Relaxed structures: I41/amd Sn(100) on F-43m AlSb(110)

6 cells of Sn(100) on 4 of AlSb(110), with [001] along [001]; the film is strained by −0.4% and −3.2% in the plane and +1.3% along its normal. The learned potential PET-MAD placed the film on the substrate, for up to three pairs of terminations. DFT then relaxed up to 6 Å on each side of the interface, with the rest of the substrate held and the rest of the film rigid, and the same atoms of each slab alone.

The strained slab of I41/amd Sn(100) alone (Sn48), relaxed in r2SCAN+rVV10:
48
Lattice="0 6.1652 0 -17.4378 0 0 0 0 22.4" pbc="T T F"
Sn -15.51 2.479 6.844
Sn -9.705 2.505 6.832
Sn -15.51 5.561 6.845
Sn -9.705 5.587 6.833
Sn -12.606 2.064 6.904
Sn -6.801 2.082 6.91
Sn -0.981 2.097 6.914
Sn -3.892 2.452 6.855
Sn -12.606 5.147 6.906
Sn -6.801 5.165 6.911
Sn -0.981 5.18 6.915
Sn -3.892 5.534 6.856
Sn -15.508 0.348 9.693
Sn -9.702 0.33 9.692
Sn -3.89 0.364 9.693
Sn -12.604 1.024 9.723
Sn -6.799 1.014 9.722
Sn -0.979 1.004 9.721
Sn -15.508 3.43 9.692
Sn -9.702 3.412 9.691
Sn -3.89 3.447 9.693
Sn -12.604 4.107 9.724
Sn -6.799 4.097 9.723
Sn -0.978 4.086 9.722
Sn -12.605 1.864 12.674
Sn -6.792 1.864 12.674
Sn -0.98 1.864 12.674
Sn -15.508 2.609 12.672
Sn -9.695 2.609 12.672
Sn -3.883 2.609 12.672
Sn -12.605 4.946 12.674
Sn -6.792 4.946 12.674
Sn -0.98 4.946 12.674
Sn -15.508 5.692 12.672
Sn -9.695 5.692 12.672
Sn -3.883 5.692 12.672
Sn -15.52 0.289 15.586
Sn -9.707 0.289 15.586
Sn -3.895 0.289 15.586
Sn -12.614 1.116 15.594
Sn -6.801 1.116 15.594
Sn -0.989 1.116 15.594
Sn -15.52 3.372 15.586
Sn -9.707 3.372 15.586
Sn -3.895 3.372 15.586
Sn -12.614 4.199 15.594
Sn -6.801 4.199 15.594
Sn -0.989 4.199 15.594
